Relaxed structures: P42/mnm CrO2(100) on Fm-3m Au(100)

2 cells of CrO2(100) on 3 of Au(100), with [001] along [011]; the film is strained by −0.2% and −1.0% in the plane and +0.7% along its normal. The learned potential PET-MAD placed the film on the substrate, for up to three pairs of terminations. DFT then relaxed up to 6 Å on each side of the interface, with the rest of the substrate held and the rest of the film rigid, and the same atoms of each slab alone.

The interface (18 Au, 12 Cr and 24 O atoms), relaxed in r2SCAN+rVV10:
54
Lattice="2.9074 0 0 0 8.722 0 0 0 38.4" pbc="T T F"
Au 1.456 1.448 6.577
Au 1.456 4.355 6.577
Au 1.456 7.262 6.577
Au 0.001 2.9 8.614
Au 0.001 5.807 8.614
Au 0.001 8.715 8.614
Au 1.46 1.457 10.682
Au 1.46 4.364 10.682
Au 1.46 7.271 10.682
Au 0.008 0.012 12.735
Au 0.007 2.925 12.724
Au 0.007 5.859 12.717
Au 1.461 4.445 14.722
Au 1.462 1.446 14.759
Au 1.462 7.323 14.84
Au 0.006 2.936 16.661
Au 0.009 5.762 16.789
Au 0.012 0.178 16.893
O 0.01 7.358 18.507
O 0.011 3.344 18.795
Cr 1.466 2.595 19.723
Cr 1.464 6.825 19.678
O 0.01 1.518 20.341
O 0.009 5.886 20.428
O 1.465 8.11 20.906
O 1.467 3.751 21.04
Cr 0.013 0.287 21.818
Cr 0.015 4.663 21.906
O 1.465 1.182 22.642
O 1.467 5.55 22.704
O 0.01 3.358 23.216
O 0.01 7.722 23.186
Cr 1.466 2.479 24.066
Cr 1.466 6.864 24.07
O 0.009 1.619 24.925
O 0.009 5.98 24.925
O 1.463 3.8 25.392
O 1.463 8.161 25.392
Cr 0.009 0.299 26.268
Cr 0.009 4.66 26.268
O 1.463 1.16 27.143
O 1.463 5.521 27.143
O 0.009 3.341 27.61
O 0.009 7.702 27.61
Cr 1.463 2.48 28.486
Cr 1.463 6.841 28.486
O 0.009 1.619 29.362
O 0.009 5.98 29.362
O 1.463 3.8 29.829
O 1.463 8.161 29.829
Cr 0.009 0.299 30.705
Cr 0.009 4.66 30.705
O 1.463 1.16 31.58
O 1.463 5.521 31.58

The strained slab of P42/mnm CrO2(100) alone (12 Cr and 24 O atoms), relaxed in r2SCAN+rVV10:
36
Lattice="2.9074 0 0 0 8.722 0 0 0 25.92" pbc="T T F"
O 0.002 3.445 6.547
O 0.002 7.806 6.547
Cr 1.454 2.906 7.475
Cr 1.454 7.267 7.475
O 0.005 1.8 8.181
O 0.005 6.161 8.181
O 1.453 4.061 8.798
O 1.453 8.422 8.798
Cr 2.907 0.643 9.66
Cr 2.907 5.004 9.66
O 1.454 1.528 10.468
O 1.454 5.889 10.468
O 0.002 3.7 11.009
O 0.002 8.061 11.009
Cr 1.454 2.834 11.87
Cr 1.454 7.195 11.87
O 0.002 1.959 12.726
O 0.002 6.32 12.726
O 1.456 4.14 13.194
O 1.456 8.501 13.194
Cr 0.002 0.639 14.069
Cr 0.002 5 14.069
O 1.456 1.5 14.945
O 1.456 5.861 14.945
O 0.002 3.681 15.412
O 0.002 8.042 15.412
Cr 1.456 2.82 16.288
Cr 1.456 7.181 16.288
O 0.002 1.959 17.163
O 0.002 6.32 17.163
O 1.456 4.14 17.63
O 1.456 8.501 17.63
Cr 0.002 0.639 18.506
Cr 0.002 5 18.506
O 1.456 1.5 19.382
O 1.456 5.861 19.382
